Relaxed structures: P21/m ZrS3(001) on I4/mmm Ba2ZrS4(001)

4 cells of ZrS3(001) on 3 of Ba2ZrS4(001), with [010] along [1-10]; the film is strained by +2.3% and −3.6% in the plane and +1.1% along its normal. The learned potential PET-MAD placed the film on the substrate, for up to three pairs of terminations. DFT then relaxed up to 6 Å on each side of the interface, with the rest of the substrate held and the rest of the film rigid, and the same atoms of each slab alone.

The interface (18 Ba, 108 S and 33 Zr atoms), relaxed in r2SCAN+rVV10:
159
Lattice="4.9585 4.9585 0 -9.917 4.9585 0 0 0 61.44" pbc="T T F"
S -4.964 4.953 6.79
S -0.006 4.953 6.79
S 4.952 4.953 6.79
Ba -2.472 2.478 7.225
Ba -7.431 7.436 7.225
Ba -2.472 7.436 7.225
Zr -9.914 4.956 9.328
Zr -4.955 4.956 9.328
Zr 0.003 4.956 9.328
S -4.952 2.476 9.364
S 0.006 2.477 9.364
S -7.437 4.956 9.363
S -2.478 4.956 9.363
S 2.48 4.956 9.363
S -4.952 7.435 9.364
Ba -2.479 2.479 11.599
Ba 2.479 2.479 11.599
Ba -2.479 7.438 11.599
S 0 0 11.942
S -4.958 4.958 11.942
S 0 4.958 11.942
S -2.479 2.479 14.666
S 2.479 2.479 14.666
S -2.479 7.438 14.666
Ba 0 0 15.009
Ba -4.958 4.958 15.009
Ba 0 4.958 15.009
S -4.958 2.479 17.245
Zr -2.479 2.479 17.245
S 0 2.479 17.245
Zr 2.479 2.479 17.245
S -7.438 4.958 17.245
S -2.479 4.958 17.245
S 2.479 4.958 17.245
S -4.958 7.438 17.245
Zr -2.479 7.438 17.245
Ba 0 0 19.481
Ba -4.958 4.958 19.481
Ba 0 4.958 19.481
S -2.479 2.479 19.824
S 2.479 2.479 19.824
S -2.479 7.438 19.824
S 0 0 22.547
S -4.958 4.958 22.547
S 0 4.958 22.547
Ba -2.479 2.479 22.89
Ba 2.479 2.479 22.89
Ba -2.479 7.438 22.89
S -0.002 2.481 25.107
S -2.477 4.962 25.112
Zr 0.001 4.958 25.123
S 2.478 4.953 25.112
S 0.001 7.436 25.107
Zr -9.916 4.957 25.176
S -7.437 4.959 25.181
Zr -4.959 4.96 25.174
S -4.958 7.438 25.193
Ba -2.481 2.479 27.34
Ba 2.406 2.536 27.349
Ba -2.408 7.379 27.345
S -0.065 0.088 27.7
S -4.888 4.874 27.698
S 0.003 4.959 27.66
S -0.453 2.963 30.597
S -6.667 4.185 30.61
S -1.922 4.429 30.6
S 2.021 5.437 30.596
S -8.106 5.678 30.604
S -4.162 6.692 30.606
S 0.554 6.905 30.599
S -5.656 8.131 30.606
Zr -2.428 2.453 32.209
Zr 0.049 4.933 32.216
Zr -6.13 6.154 32.219
Zr -3.688 8.67 32.219
S -0.573 0.598 33.054
S 1.911 3.072 33.055
S -4.285 4.31 33.054
S -1.811 6.795 33.055
S -1.189 3.693 34.106
S -7.388 4.933 34.111
S 1.291 6.173 34.106
S -4.908 7.412 34.111
Zr 0.67 1.833 34.953
Zr -5.529 3.073 34.953
Zr 3.149 4.312 34.953
Zr -3.049 5.552 34.953
S -1.298 1.329 36.565
S -3.554 3.58 36.558
S 1.181 3.808 36.565
S -5.017 5.048 36.565
S -1.075 6.059 36.558
S -7.273 7.299 36.558
S -2.538 7.527 36.565
S -4.794 9.778 36.558
S -1.307 3.801 39.632
S -7.506 5.04 39.632
S 1.172 6.28 39.632
S -5.026 7.52 39.632
S 0.953 1.554 39.651
S -5.245 2.793 39.651
S 3.432 4.033 39.651
S -2.766 5.273 39.651
Zr -3.272 3.292 41.252
Zr -0.793 5.771 41.252
Zr -6.991 7.011 41.252
Zr -4.512 9.49 41.252
S -1.412 1.435 42.104
S 1.067 3.915 42.104
S -5.131 5.154 42.104
S -2.652 7.634 42.104
S -2.033 4.533 43.147
S -8.231 5.772 43.147
S 0.446 7.012 43.147
S -5.752 8.252 43.147
Zr -0.173 2.676 44
Zr -6.371 3.916 44
Zr 2.306 5.155 44
Zr -3.892 6.395 44
S -0.678 0.704 45.606
S -2.141 2.172 45.612
S 1.801 3.184 45.606
S -4.397 4.423 45.606
S 0.338 4.651 45.612
S -5.86 5.891 45.612
S -1.918 6.902 45.606
S -3.381 8.37 45.612
S 0.11 2.397 48.699
S -6.088 3.636 48.699
S -2.15 4.644 48.679
S 2.589 4.876 48.699
S -8.348 5.883 48.679
S -3.609 6.115 48.699
S 0.329 7.123 48.679
S -5.869 8.362 48.679
Zr -0.396 0.416 50.3
Zr 2.083 2.895 50.3
Zr -4.115 4.135 50.3
Zr -1.636 6.614 50.3
S -2.256 2.273 51.159
S 0.223 4.753 51.159
S -5.975 5.992 51.159
S -3.495 8.472 51.159
S 0.842 1.656 52.188
S -5.356 2.895 52.188
S 3.322 4.135 52.188
S -2.876 5.375 52.188
Zr -1.018 3.517 53.051
Zr -7.216 4.756 53.051
Zr 1.461 5.996 53.051
Zr -4.737 7.236 53.051
S -1.526 1.547 54.668
S -2.991 3.009 54.663
S 0.953 4.026 54.668
S -5.245 5.266 54.668
S -0.512 5.489 54.663
S -6.71 6.728 54.663
S -2.766 7.745 54.668
S -4.231 9.207 54.663

The strained slab of P21/m ZrS3(001) alone (72 S and 24 Zr atoms), relaxed in r2SCAN+rVV10:
96
Lattice="4.9585 4.9585 0 -9.917 4.9585 0 0 0 38.4" pbc="T T F"
S -0.454 2.961 7.177
S -6.652 4.201 7.178
S -1.92 4.427 7.179
S 2.026 5.441 7.177
S -8.118 5.666 7.18
S -4.172 6.68 7.178
S 0.559 6.906 7.179
S -5.639 8.146 7.18
Zr -2.426 2.453 8.784
Zr 0.053 4.933 8.784
Zr -6.145 6.172 8.784
Zr -3.665 8.652 8.784
S -0.566 0.594 9.633
S 1.913 3.074 9.633
S -4.285 4.313 9.633
S -1.806 6.792 9.633
S -1.186 3.693 10.68
S -7.384 4.932 10.681
S 1.294 6.172 10.68
S -4.905 7.412 10.681
Zr 0.673 1.833 11.527
Zr -5.525 3.072 11.527
Zr 3.152 4.312 11.527
Zr -3.046 5.551 11.527
S -1.295 1.328 13.139
S -3.551 3.58 13.133
S 1.184 3.807 13.139
S -5.014 5.047 13.139
S -1.072 6.059 13.133
S -7.27 7.298 13.133
S -2.534 7.526 13.139
S -4.79 9.778 13.133
S 0.956 1.553 16.226
S -5.242 2.793 16.226
S -1.304 3.8 16.206
S 3.435 4.033 16.226
S -7.502 5.04 16.206
S -2.763 5.272 16.226
S 1.175 6.279 16.206
S -5.023 7.519 16.206
Zr -3.269 3.291 17.826
Zr -0.789 5.771 17.826
Zr -6.988 7.01 17.826
Zr -4.508 9.489 17.826
S -1.409 1.435 18.679
S 1.07 3.914 18.679
S -5.128 5.154 18.679
S -2.648 7.633 18.679
S -2.03 4.532 19.722
S -8.228 5.772 19.722
S 0.45 7.011 19.722
S -5.748 8.251 19.722
Zr -0.17 2.675 20.575
Zr -6.368 3.915 20.575
Zr 2.31 5.155 20.575
Zr -3.888 6.394 20.575
S -0.675 0.704 22.181
S -2.138 2.171 22.187
S 1.804 3.183 22.181
S -4.394 4.423 22.181
S 0.342 4.65 22.187
S -5.857 5.89 22.187
S -1.914 6.902 22.181
S -3.377 8.369 22.187
S 0.113 2.396 25.274
S -6.085 3.636 25.274
S -2.147 4.643 25.254
S 2.593 4.875 25.274
S -8.345 5.883 25.254
S -3.606 6.115 25.274
S 0.333 7.122 25.254
S -5.866 8.362 25.254
Zr -0.393 0.415 26.874
Zr 2.087 2.895 26.874
Zr -4.112 4.134 26.874
Zr -1.632 6.614 26.874
S -2.252 2.273 27.733
S 0.227 4.752 27.733
S -5.971 5.992 27.733
S -3.492 8.471 27.733
S 0.846 1.655 28.762
S -5.352 2.895 28.762
S 3.325 4.134 28.762
S -2.873 5.374 28.762
Zr -1.015 3.516 29.626
Zr -7.213 4.756 29.626
Zr 1.464 5.995 29.626
Zr -4.734 7.235 29.626
S -1.523 1.547 31.242
S -2.988 3.009 31.238
S 0.957 4.026 31.242
S -5.241 5.266 31.242
S -0.509 5.488 31.238
S -6.707 6.728 31.238
S -2.762 7.745 31.242
S -4.228 9.207 31.238
